Relaxed structures from a DFT study of N on O's site in a stack of amorphous ZrO2 between Pt(111) electrodes

They can include metastable forms and reference structures, such as a clean host or a free molecule. Learned potentials proposed many of the starting structures, and made any amorphous part.

A periodic cell (NO89Pt75Zr45), relaxed in r2SCAN:
210
Lattice="10.0476 0 0 0.3865 10.0402 0 0.5247 0.1948 28.5587" pbc="T T T"
Pt 5.474 2.463 0.024
Pt 8.2 3.152 0.027
Pt 0.796 3.784 0
Pt 3.524 4.478 0.023
Pt 4.335 7.126 0.001
Pt 8.958 5.772 0.099
Pt 5.134 9.834 0.085
Pt 7.008 7.825 0.204
Pt 1.276 7.996 2.135
Pt 1.665 0.616 2.192
Pt 9.385 9.988 2.224
Pt 4.301 1.345 2.293
Pt 7.049 1.995 2.302
Pt 9.743 2.629 2.317
Pt 2.392 3.319 2.307
Pt 5.121 4.023 2.279
Pt 3.159 5.994 2.271
Pt 3.976 8.678 2.322
Pt 7.81 4.666 2.381
Pt 0.5 5.318 2.357
Pt 5.882 6.675 2.385
Pt 8.621 7.331 2.378
Pt 6.686 9.407 2.358
Pt 8.583 1.488 4.533
Pt 1.259 2.154 4.519
Pt 3.956 2.851 4.545
Pt 4.75 5.529 4.541
Pt 2.781 7.52 4.495
Pt 0.87 9.507 4.491
Pt 3.159 0.155 4.563
Pt 5.876 0.861 4.554
Pt 6.666 3.506 4.581
Pt 9.386 4.182 4.614
Pt 2.037 4.846 4.599
Pt 10.157 6.874 4.601
Pt 5.532 8.216 4.586
Pt 8.233 8.888 4.586
Pt 7.487 6.189 4.657
Pt 10.133 1.005 6.743
Pt 2.786 1.659 6.822
Pt 5.521 2.352 6.816
Pt 8.226 3.023 6.85
Pt 0.898 3.676 6.848
Pt 3.592 4.337 6.787
Pt 6.296 5.005 6.834
Pt 1.631 6.4 6.823
Pt 4.345 7.053 6.753
Pt 2.374 9.044 6.828
Pt 5.129 9.746 6.789
Pt 7.448 0.365 6.854
Pt 7.046 7.71 6.855
Pt 9.695 8.377 6.903
Pt 9.014 5.682 6.975
Pt 3.22 5.833 9.009
Pt 4.378 1.18 9.126
Pt 9.727 2.536 9.1
Pt 5.845 6.509 9.082
Pt 1.193 7.859 9.117
Pt 3.981 8.562 9.068
Pt 6.621 9.235 9.136
Pt 1.719 0.499 9.225
Pt 2.496 3.164 9.203
Pt 5.129 3.818 9.161
Pt 7.766 4.47 9.226
Pt 0.481 5.16 9.177
Pt 9.273 9.892 9.238
Pt 6.995 1.849 9.261
Pt 8.449 7.164 9.271
N 10.138 0.992 10.249
O 0.963 4.928 11.183
O 0.868 7.797 11.162
O 8.089 6.852 11.378
O 3.671 6.751 11.545
Zr 2.974 4.779 11.716
Zr 5.78 6.607 11.758
Zr 2.665 8.478 11.787
Zr 9.109 4.927 11.906
O 3.141 0.276 12.139
Zr 1.328 1.664 12.06
O 5.004 4.754 12.235
O 8.009 9.68 12.218
O 9.71 2.789 12.342
Zr 7.878 1.663 12.422
O 7.505 3.8 12.405
Zr 9.392 8.26 12.458
O 2.826 2.944 12.63
O 0.992 9.899 12.684
O 5.299 8.283 12.97
O 5.932 1.925 13.112
Zr 4.784 0.289 13.336
O 9.705 6.221 13.326
O 6.638 6.142 13.529
O 2.333 5.24 13.613
O 2.232 7.904 13.67
Zr 6.134 4.118 13.915
O 8.324 1.21 14.289
O 1.234 1.812 14.319
O 9.725 8.554 14.473
Zr 2.47 3.473 14.682
O 3.432 0.217 14.829
Zr 1.691 9.723 14.754
Zr 1.116 6.489 14.867
Zr 5.782 7.471 14.946
O 4.502 3.456 15.004
O 6.333 9.625 15.067
O 7.853 3.933 15.203
O 0.616 4.154 15.309
Zr 9.37 2.505 15.527
O 5.715 5.524 15.762
O 7.544 7.463 15.765
Zr 8.403 9.502 15.802
O 10.044 0.482 16.107
O 1.698 8.145 16.082
O 2.488 5.669 16.222
Zr 7.701 5.528 16.629
O 4.676 7.951 16.631
O 9.689 6 16.745
Zr 4.967 10.138 16.715
O 2.683 3.174 16.871
O 7.846 1.275 16.969
Zr 4.68 4.129 17.069
O 5.029 1.952 17.325
O 2.79 0.252 17.516
O 9.873 2.817 17.475
Zr 1.082 4.532 17.502
O 9.046 8.805 17.549
Zr 2.802 7.479 17.643
O 6.646 4.045 17.711
Zr 9.703 0.582 18.19
O 6.253 9.479 18.155
O 4.244 5.797 18.254
O 7.592 6.556 18.441
O 1.462 6.329 18.51
Zr 2.835 1.94 18.737
Zr 6.747 2.026 18.675
Zr 9.706 7.315 18.843
O 1.129 8.825 18.812
Zr 5.692 7.743 19.009
O 1.849 3.735 19.21
O 4.434 3.276 19.269
O 1.087 1.193 19.449
O 3.749 8.119 19.372
O 8.265 0.701 19.579
O 9.637 5.242 19.656
O 7.561 3.249 20.05
Zr 7.676 5.126 20.206
O 5.883 6.024 20.219
O 5.912 1.222 20.335
Zr 4.155 5.024 20.26
O 3.394 0.776 20.38
O 8.668 8.024 20.549
Zr 2.157 9.415 20.559
O 6.06 8.573 20.917
Zr 0.915 4.168 21.03
O 2.425 5.523 21.024
Zr 7.617 9.874 21.138
O 1.049 7.678 21.27
Zr 4.475 1.82 21.728
O 2.258 2.794 21.744
O 4.94 3.795 21.877
O 0.674 0.283 21.967
O 8.141 5.601 22.115
O 4.434 6.426 22.157
O 3.338 8.714 22.177
O 9.751 3.079 22.319
Zr 9.404 7.323 22.442
O 6.009 0.675 22.723
O 10.592 5.503 22.681
Zr 2.377 6.765 22.699
Zr 5.165 8.294 22.754
O 8.17 8.929 23.044
Zr 1.166 1.716 23.121
O 3.369 1.424 23.522
Zr 5.094 5.039 23.536
Zr 8.993 4.333 23.758
O 2.967 4.971 23.795
O 0.977 7.871 23.853
O 6.877 4.039 24.008
O 6.006 6.822 24.076
O 8.916 1.278 24.194
O 8.995 6.25 24.514
O 3.568 7.512 24.536
Zr 7.108 0.218 24.615
O 5.409 9.361 24.591
O 0.878 3.325 24.814
O 1.409 0.536 25.113
Zr 3.769 0.916 25.384
O 5.736 1.74 25.376
O 4.705 4.547 25.535
Zr 1.877 8.406 25.513
Zr 2.552 4.424 25.657
O 8.582 3.575 25.819
Zr 5.302 7.639 25.818
O 7.288 8.476 25.848
Zr 9.772 1.81 25.931
Zr 6.522 3.587 25.997
Zr 8.565 6.991 26.241
O 3.118 2.528 26.411
O 2.04 6.298 26.357
O 8.053 0.82 26.48
O 6.8 5.809 26.506
O 10.099 8.376 26.463
O 3.675 9.168 26.456
Pt 3.293 2.054 28.446
Pt 2.124 6.59 28.42
Pt 3.01 9.354 28.44
Pt 7.92 0.665 28.501
Pt 0.606 1.332 28.514
Pt 6.741 5.36 28.549
Pt 10.284 8.67 28.5

A periodic cell (NO89Pt75Zr45), relaxed in r2SCAN:
210
Lattice="10.0476 0 0 0.3865 10.0402 0 0.5247 0.1948 28.5587" pbc="T T T"
Pt 5.523 2.546 0.049
Pt 8.251 3.209 0.046
Pt 0.848 3.839 0.029
Pt 6.271 5.241 0.034
Pt 4.379 7.192 0.035
Pt 3.581 4.538 0.079
Pt 9.006 5.832 0.136
Pt 5.169 9.905 0.113
Pt 7.047 7.9 0.226
Pt 1.703 0.711 2.226
Pt 1.313 8.098 2.193
Pt 9.043 0.045 2.278
Pt 4.339 1.448 2.304
Pt 7.094 2.096 2.33
Pt 2.425 3.42 2.341
Pt 5.16 4.118 2.343
Pt 3.199 6.098 2.328
Pt 9.779 2.723 2.351
Pt 7.844 4.764 2.397
Pt 0.548 5.425 2.389
Pt 5.915 6.774 2.422
Pt 8.662 7.429 2.413
Pt 4.012 8.779 2.35
Pt 6.733 9.508 2.378
Pt 1.281 2.283 4.549
Pt 3.204 0.289 4.582
Pt 5.926 0.993 4.569
Pt 8.629 1.616 4.594
Pt 3.982 2.992 4.575
Pt 6.704 3.652 4.612
Pt 9.419 4.328 4.616
Pt 4.767 5.674 4.614
Pt 2.816 7.666 4.551
Pt 5.568 8.352 4.605
Pt 8.289 9.02 4.632
Pt 0.914 9.646 4.583
Pt 2.068 4.993 4.653
Pt 7.519 6.337 4.675
Pt 10.203 7.014 4.668
Pt 2.811 1.841 6.803
Pt 5.537 2.545 6.82
Pt 8.257 3.205 6.849
Pt 4.38 7.264 6.808
Pt 5.171 9.934 6.8
Pt 7.503 0.553 6.905
Pt 10.175 1.181 6.852
Pt 0.921 3.859 6.85
Pt 3.62 4.563 6.886
Pt 6.327 5.209 6.857
Pt 1.681 6.572 6.927
Pt 7.104 7.914 6.869
Pt 2.388 9.221 6.895
Pt 9.055 5.869 6.978
Pt 9.736 8.558 7.03
Pt 4.376 1.446 9.123
Pt 9.779 2.769 9.12
Pt 3.279 6.188 9.142
Pt 5.93 6.788 9.086
Pt 4.004 8.873 9.083
Pt 1.693 0.815 9.237
Pt 7.036 2.1 9.216
Pt 2.487 3.389 9.154
Pt 5.17 4.08 9.179
Pt 7.821 4.696 9.19
Pt 0.532 5.38 9.197
Pt 1.24 8.159 9.244
Pt 6.673 9.481 9.151
Pt 8.996 0.174 9.318
Pt 8.539 7.391 9.331
O 0.916 5.112 11.189
O 3.57 6.565 11.222
N 9.317 0.505 11.264
O 0.962 7.928 11.252
O 8.187 6.976 11.386
Zr 2.871 4.577 11.697
Zr 5.763 6.434 11.729
O 3.766 10.092 11.847
Zr 9.118 4.99 12.076
Zr 2.797 8.334 12.105
Zr 1.082 1.469 12.161
O 7.423 3.84 12.245
Zr 9.24 8.69 12.22
O 7.289 9.755 12.198
Zr 7.82 1.763 12.257
O 4.874 4.7 12.304
O 9.74 2.921 12.454
O 2.687 2.751 12.552
O 5.048 7.983 12.89
Zr 5.04 0.19 13.04
O 1.382 9.707 13.025
O 5.834 2.023 13.103
O 6.689 6.044 13.461
O 2.363 5.068 13.607
O 9.712 5.938 13.612
Zr 6.089 4.012 13.914
O 2.457 7.703 13.96
O 8.307 1.174 14.086
O 9.319 8.514 14.175
O 1.169 1.704 14.419
O 3.551 0.247 14.604
Zr 2.463 3.28 14.647
Zr 1.174 6.284 14.908
Zr 5.696 7.34 14.858
O 6.321 9.456 14.928
O 4.468 3.339 15.046
O 7.834 3.853 15.133
Zr 1.986 9.628 15.062
Zr 9.336 2.371 15.427
O 0.659 4.041 15.353
O 5.629 5.434 15.683
Zr 8.342 9.33 15.722
O 7.43 7.323 15.82
O 9.932 0.314 16.014
O 1.427 7.947 16.169
O 2.576 5.512 16.312
O 4.408 7.928 16.326
Zr 4.947 10.04 16.506
Zr 7.635 5.421 16.592
O 9.629 5.827 16.828
O 7.732 1.156 16.856
O 2.626 3.044 16.855
Zr 4.541 4.126 17.046
O 2.614 0.142 17.097
O 4.858 1.761 17.434
O 9.8 2.647 17.417
Zr 1.012 4.367 17.508
O 8.989 8.674 17.524
O 6.508 3.89 17.552
Zr 2.757 7.39 17.641
O 6.18 9.239 17.942
Zr 9.643 0.437 18.098
O 4.369 5.888 18.281
O 1.465 6.177 18.51
O 7.559 6.385 18.462
Zr 2.821 1.825 18.615
Zr 6.708 1.962 18.567
Zr 9.686 7.18 18.771
O 1.094 8.678 18.793
Zr 5.683 7.655 19.033
O 4.31 3.314 19.19
O 1.733 3.525 19.211
O 1.109 0.995 19.297
O 3.726 8.159 19.306
O 8.223 0.642 19.504
O 9.649 5.175 19.729
O 7.488 3.232 19.928
O 3.369 0.752 20.317
O 5.884 1.176 20.266
Zr 4.205 4.988 20.281
Zr 7.697 5.077 20.264
O 5.919 5.985 20.32
O 8.665 7.95 20.53
Zr 2.141 9.347 20.515
O 6.047 8.546 20.901
Zr 0.952 4.126 21.045
O 2.461 5.477 21.013
Zr 7.609 9.838 21.093
O 1.071 7.644 21.296
Zr 4.449 1.767 21.686
O 2.275 2.744 21.775
O 0.671 0.269 21.92
O 4.949 3.744 21.875
O 8.163 5.573 22.176
O 4.438 6.411 22.188
O 3.353 8.698 22.151
O 9.764 3.067 22.332
Zr 9.416 7.305 22.433
O 6 0.635 22.683
O 10.621 5.49 22.704
Zr 2.389 6.746 22.708
Zr 5.167 8.291 22.763
O 8.19 8.929 23.022
Zr 1.157 1.659 23.119
O 3.377 1.356 23.51
Zr 5.119 5.017 23.54
Zr 9.034 4.335 23.784
O 2.995 4.957 23.815
O 1 7.867 23.871
O 6.904 4.027 24.025
O 6.019 6.81 24.091
O 8.952 1.268 24.203
O 3.59 7.532 24.537
Zr 7.131 0.213 24.603
O 9.032 6.25 24.551
O 5.436 9.357 24.601
O 0.903 3.326 24.841
O 1.423 0.534 25.13
Zr 3.788 0.912 25.378
O 5.76 1.736 25.362
O 4.738 4.554 25.55
Zr 1.898 8.402 25.528
Zr 2.577 4.424 25.677
O 8.606 3.576 25.844
Zr 5.326 7.636 25.822
O 7.319 8.488 25.844
Zr 9.798 1.812 25.95
Zr 6.545 3.577 26.004
Zr 8.589 7.006 26.262
O 3.158 2.532 26.423
O 2.103 6.313 26.391
O 8.072 0.838 26.489
O 6.828 5.825 26.536
O 10.131 8.388 26.507
O 3.697 9.18 26.474
Pt 7.952 0.728 28.519
Pt 0.642 1.387 28.55
Pt 3.34 2.109 28.465
Pt 2.175 6.636 28.462
Pt 10.325 8.723 28.542
Pt 3.05 9.408 28.47

A periodic cell (NO89Pt75Zr45), relaxed in r2SCAN:
210
Lattice="10.0476 0 0 0.3865 10.0402 0 0.5247 0.1948 28.5587" pbc="T T T"
Pt 5.448 2.446 0.016
Pt 8.171 3.13 0.018
Pt 0.766 3.757 0.006
Pt 3.508 4.462 0.022
Pt 8.934 5.751 0.084
Pt 5.107 9.821 0.077
Pt 6.98 7.806 0.193
Pt 1.23 7.97 2.129
Pt 1.619 0.591 2.2
Pt 9.342 9.954 2.226
Pt 4.256 1.323 2.287
Pt 7.011 1.965 2.295
Pt 9.701 2.595 2.328
Pt 2.344 3.291 2.308
Pt 5.079 3.988 2.283
Pt 0.465 5.28 2.344
Pt 3.118 5.972 2.251
Pt 3.934 8.658 2.311
Pt 6.641 9.381 2.343
Pt 7.772 4.636 2.368
Pt 5.836 6.645 2.375
Pt 8.573 7.294 2.361
Pt 5.815 0.826 4.543
Pt 8.533 1.448 4.536
Pt 3.897 2.811 4.544
Pt 4.681 5.491 4.535
Pt 2.715 7.486 4.469
Pt 0.8 9.474 4.506
Pt 3.093 0.124 4.554
Pt 1.193 2.123 4.55
Pt 6.608 3.465 4.577
Pt 9.331 4.148 4.616
Pt 1.975 4.806 4.598
Pt 7.42 6.144 4.646
Pt 10.092 6.828 4.572
Pt 5.465 8.18 4.575
Pt 8.164 8.835 4.565
Pt 4.248 7.016 6.736
Pt 7.358 0.319 6.81
Pt 10.052 0.964 6.805
Pt 2.687 1.622 6.828
Pt 5.441 2.305 6.839
Pt 8.15 2.975 6.84
Pt 3.488 4.281 6.787
Pt 6.201 4.966 6.818
Pt 1.536 6.362 6.799
Pt 6.959 7.669 6.841
Pt 2.276 9.014 6.811
Pt 5.034 9.712 6.775
Pt 0.799 3.62 6.897
Pt 9.608 8.337 6.89
Pt 8.935 5.638 6.965
Pt 3.101 5.811 8.981
Pt 3.841 8.541 9.041
Pt 4.206 1.133 9.127
Pt 4.97 3.825 9.133
Pt 5.732 6.488 9.076
Pt 1.099 7.853 9.098
Pt 6.463 9.166 9.115
Pt 6.804 1.847 9.224
Pt 9.692 2.485 9.186
Pt 7.664 4.477 9.163
Pt 0.389 5.128 9.192
Pt 9.213 9.807 9.164
Pt 1.56 0.482 9.287
Pt 2.358 3.097 9.272
Pt 8.357 7.15 9.257
N 8.426 1.363 10.229
O 0.801 7.79 11.132
O 0.968 4.99 11.181
O 8.072 6.852 11.36
O 3.683 6.851 11.559
Zr 2.992 4.878 11.709
Zr 2.595 8.562 11.68
Zr 5.798 6.662 11.776
Zr 1.419 1.75 11.938
Zr 9.133 4.962 11.93
O 3.127 0.299 12.209
O 5.02 4.809 12.222
O 9.791 2.814 12.3
O 7.912 9.652 12.342
O 7.545 3.79 12.38
Zr 7.938 1.658 12.45
Zr 9.37 8.309 12.468
O 0.899 10.017 12.539
O 2.854 3.015 12.606
O 5.352 8.292 13.022
O 5.965 1.945 13.134
O 9.693 6.264 13.338
Zr 4.837 0.291 13.355
O 6.672 6.149 13.53
O 2.345 5.307 13.601
O 2.16 7.988 13.573
Zr 6.168 4.127 13.895
O 8.406 1.211 14.324
O 1.296 1.849 14.305
O 9.78 8.598 14.471
Zr 2.494 3.522 14.666
Zr 1.713 9.791 14.674
Zr 1.143 6.567 14.846
O 3.481 0.21 14.85
O 4.525 3.509 14.981
Zr 5.837 7.489 14.969
O 6.379 9.654 15.096
O 7.882 3.941 15.193
O 0.644 4.183 15.303
Zr 9.425 2.526 15.542
O 7.61 7.485 15.745
O 5.766 5.547 15.777
Zr 8.452 9.539 15.794
O 1.807 8.213 16.027
O 10.125 0.51 16.113
O 2.497 5.729 16.196
Zr 7.752 5.543 16.622
Zr 4.622 0.134 16.727
O 9.731 6.041 16.738
O 4.768 7.971 16.7
O 2.731 3.216 16.863
O 7.915 1.308 16.98
Zr 4.738 4.136 17.058
O 5.115 1.993 17.277
O 9.932 2.854 17.484
Zr 1.132 4.576 17.485
O 9.09 8.834 17.541
O 2.848 0.298 17.553
Zr 2.835 7.508 17.624
O 6.712 4.088 17.746
Zr 9.744 0.611 18.188
O 4.226 5.775 18.227
O 6.296 9.55 18.19
O 7.623 6.601 18.424
O 1.492 6.367 18.504
Zr 6.787 2.035 18.683
Zr 2.855 1.975 18.751
Zr 9.736 7.346 18.841
O 1.171 8.855 18.799
Zr 5.728 7.782 18.983
O 1.896 3.785 19.207
O 4.481 3.277 19.26
O 3.781 8.12 19.368
O 1.113 1.227 19.466
O 8.3 0.711 19.583
O 9.654 5.273 19.646
O 7.614 3.251 20.058
Zr 4.157 5.039 20.229
Zr 7.681 5.135 20.163
O 5.887 6.041 20.178
O 3.424 0.79 20.385
O 5.951 1.252 20.355
O 8.692 8.052 20.544
Zr 2.188 9.432 20.553
O 6.089 8.592 20.91
Zr 0.922 4.184 21.014
O 2.436 5.532 21.026
Zr 7.645 9.892 21.14
O 1.068 7.693 21.256
Zr 4.5 1.833 21.73
O 2.27 2.806 21.728
O 4.948 3.811 21.86
O 0.697 0.288 21.964
O 8.141 5.609 22.084
O 4.447 6.438 22.144
O 3.36 8.727 22.18
O 9.765 3.084 22.308
Zr 9.411 7.327 22.423
O 6.016 0.673 22.732
O 10.592 5.512 22.664
Zr 2.387 6.779 22.687
Zr 5.192 8.299 22.736
O 8.17 8.922 23.046
Zr 1.186 1.734 23.104
O 3.378 1.452 23.526
Zr 5.092 5.044 23.52
Zr 8.984 4.339 23.729
O 2.968 4.976 23.78
O 0.977 7.876 23.84
O 6.873 4.04 23.992
O 6.004 6.825 24.075
O 8.904 1.275 24.186
O 8.988 6.251 24.494
O 3.557 7.501 24.545
Zr 7.105 0.211 24.615
O 5.399 9.36 24.588
O 0.885 3.323 24.803
O 1.407 0.536 25.104
Zr 3.767 0.919 25.383
O 5.735 1.736 25.38
O 4.701 4.535 25.52
Zr 1.866 8.41 25.503
Zr 2.551 4.422 25.638
O 8.582 3.575 25.793
Zr 5.285 7.64 25.81
O 7.279 8.471 25.849
Zr 9.771 1.811 25.91
Zr 6.524 3.587 25.982
Zr 8.553 6.981 26.223
O 3.104 2.526 26.415
O 2.018 6.284 26.35
O 8.057 0.813 26.476
O 6.794 5.794 26.504
O 10.09 8.362 26.456
O 3.662 9.17 26.454
Pt 3.27 2.041 28.445
Pt 2.105 6.565 28.405
Pt 2.984 9.341 28.437
Pt 7.895 0.649 28.489
Pt 0.574 1.313 28.516
Pt 6.723 5.341 28.546
Pt 10.259 8.652 28.495
Pt 4.835 7.306 28.551

A periodic cell (NO89Pt75Zr45), relaxed in r2SCAN:
210
Lattice="10.0476 0 0 0.3865 10.0402 0 0.5247 0.1948 28.5587" pbc="T T T"
Pt 5.465 2.458 0.009
Pt 8.192 3.147 0.013
Pt 3.513 4.469 0.001
Pt 8.949 5.766 0.078
Pt 5.126 9.831 0.068
Pt 6.999 7.818 0.186
Pt 1.269 7.986 2.12
Pt 1.659 0.605 2.183
Pt 9.377 9.983 2.206
Pt 4.293 1.335 2.275
Pt 7.038 1.987 2.286
Pt 9.732 2.622 2.304
Pt 2.376 3.309 2.284
Pt 5.11 4.019 2.261
Pt 0.486 5.311 2.338
Pt 3.149 5.981 2.252
Pt 3.968 8.662 2.307
Pt 6.674 9.396 2.341
Pt 7.797 4.659 2.364
Pt 5.876 6.67 2.367
Pt 8.615 7.319 2.356
Pt 3.147 0.13 4.542
Pt 5.861 0.85 4.538
Pt 8.575 1.479 4.519
Pt 1.239 2.131 4.504
Pt 3.943 2.835 4.512
Pt 4.743 5.518 4.522
Pt 2.773 7.5 4.483
Pt 8.223 8.874 4.545
Pt 0.861 9.495 4.477
Pt 6.647 3.495 4.565
Pt 9.366 4.171 4.594
Pt 2.029 4.825 4.575
Pt 7.479 6.179 4.643
Pt 10.154 6.854 4.582
Pt 5.525 8.203 4.574
Pt 4.353 7.039 6.737
Pt 7.423 0.356 6.799
Pt 10.123 0.992 6.76
Pt 2.768 1.645 6.776
Pt 5.507 2.341 6.799
Pt 8.201 2.994 6.838
Pt 0.877 3.65 6.807
Pt 3.599 4.33 6.769
Pt 6.302 5 6.82
Pt 1.629 6.361 6.807
Pt 7.054 7.705 6.842
Pt 9.701 8.352 6.845
Pt 2.36 9.01 6.823
Pt 5.1 9.726 6.775
Pt 9.008 5.655 6.961
Pt 3.228 5.867 9.003
Pt 4.382 1.162 9.072
Pt 9.619 2.497 9.111
Pt 2.573 3.242 9.094
Pt 5.175 3.827 9.133
Pt 5.846 6.502 9.09
Pt 1.164 7.823 9.102
Pt 3.987 8.531 9.076
Pt 6.624 9.221 9.123
Pt 9.277 9.861 9.088
Pt 1.647 0.357 9.173
Pt 7.766 4.456 9.227
Pt 0.462 5.145 9.152
Pt 7.008 1.814 9.268
Pt 8.434 7.141 9.258
N 1.264 2.094 10.021
O 0.839 7.759 11.144
O 0.985 4.867 11.168
O 8.088 6.85 11.377
O 3.68 6.804 11.609
Zr 2.622 8.521 11.726
Zr 2.983 4.849 11.755
Zr 5.794 6.64 11.767
Zr 9.123 4.922 11.874
O 3.147 0.29 12.144
Zr 1.407 1.707 12.137
O 5.02 4.776 12.217
O 8.039 9.689 12.165
O 9.696 2.727 12.279
Zr 7.881 1.664 12.42
O 7.533 3.814 12.435
Zr 9.395 8.26 12.452
O 0.963 9.934 12.616
O 2.877 2.99 12.685
O 5.36 8.316 12.99
O 5.931 1.937 13.118
O 9.703 6.215 13.311
Zr 4.785 0.304 13.355
O 6.63 6.153 13.545
O 2.326 5.281 13.628
O 2.179 7.941 13.629
Zr 6.143 4.133 13.918
O 8.327 1.209 14.294
O 1.243 1.843 14.363
O 9.725 8.561 14.47
Zr 2.475 3.522 14.729
Zr 1.68 9.73 14.741
O 3.424 0.208 14.839
Zr 1.091 6.518 14.863
O 4.51 3.487 15.018
Zr 5.792 7.491 14.96
O 6.337 9.651 15.088
O 7.84 3.933 15.229
O 0.594 4.17 15.316
Zr 9.365 2.509 15.543
O 5.727 5.544 15.787
O 7.556 7.483 15.765
Zr 8.406 9.517 15.81
O 10.044 0.479 16.108
O 1.726 8.165 16.069
O 2.465 5.678 16.208
Zr 7.707 5.545 16.638
Zr 4.578 0.117 16.727
O 9.692 6.028 16.742
O 4.694 7.966 16.659
O 2.694 3.198 16.886
O 7.862 1.292 16.978
Zr 4.706 4.128 17.083
O 5.063 1.972 17.308
O 2.792 0.29 17.53
O 9.893 2.815 17.484
Zr 1.077 4.552 17.508
Zr 2.808 7.477 17.643
O 9.048 8.817 17.558
O 6.672 4.077 17.763
Zr 9.71 0.593 18.194
O 4.209 5.778 18.247
O 6.259 9.512 18.166
O 7.59 6.588 18.44
O 1.459 6.343 18.514
Zr 6.753 2.023 18.689
Zr 2.824 1.956 18.76
O 1.139 8.837 18.806
Zr 9.705 7.332 18.856
Zr 5.704 7.771 19.015
O 1.852 3.755 19.215
O 4.442 3.269 19.279
O 3.754 8.119 19.368
O 1.079 1.206 19.47
O 8.271 0.704 19.585
O 9.624 5.238 19.628
O 7.565 3.231 20.08
Zr 7.659 5.114 20.177
O 5.871 6.028 20.198
O 5.909 1.214 20.335
Zr 4.141 5.028 20.255
O 3.39 0.776 20.39
O 8.659 8.041 20.55
Zr 2.152 9.418 20.562
O 6.059 8.586 20.925
Zr 0.898 4.169 21.026
O 2.41 5.525 21.021
Zr 7.625 9.888 21.149
O 1.031 7.675 21.256
Zr 4.482 1.825 21.729
O 2.246 2.8 21.737
O 4.932 3.799 21.872
O 0.665 0.277 21.97
O 8.134 5.598 22.086
O 4.424 6.419 22.146
O 3.325 8.703 22.17
O 9.741 3.073 22.313
Zr 9.389 7.318 22.436
O 6.035 0.715 22.73
O 10.578 5.498 22.673
Zr 2.364 6.76 22.693
Zr 5.153 8.28 22.748
O 8.162 8.925 23.046
Zr 1.162 1.717 23.115
O 3.367 1.423 23.511
Zr 5.083 5.037 23.531
Zr 8.976 4.327 23.745
O 2.956 4.97 23.788
O 0.967 7.865 23.845
O 6.866 4.035 23.997
O 6 6.818 24.066
O 8.918 1.274 24.188
O 8.975 6.247 24.495
O 3.564 7.509 24.523
Zr 7.105 0.221 24.61
O 5.404 9.36 24.571
O 0.872 3.321 24.805
O 1.408 0.533 25.104
Zr 3.764 0.911 25.375
O 5.729 1.736 25.378
O 4.695 4.542 25.527
Zr 1.872 8.404 25.503
Zr 2.542 4.42 25.651
O 8.573 3.572 25.804
Zr 5.297 7.639 25.809
O 7.277 8.476 25.84
Zr 9.769 1.81 25.924
Zr 6.514 3.586 25.991
Zr 8.558 6.99 26.225
O 2.031 6.298 26.341
O 3.11 2.523 26.399
O 10.092 8.376 26.448
O 3.674 9.163 26.443
O 8.051 0.817 26.472
O 6.794 5.807 26.491
Pt 3.28 2.045 28.431
Pt 2.114 6.585 28.405
Pt 3.006 9.344 28.43
Pt 7.912 0.662 28.491
Pt 0.599 1.325 28.507
Pt 1.312 3.974 28.533
Pt 6.733 5.352 28.532
Pt 4.853 7.311 28.545
Pt 10.276 8.668 28.484
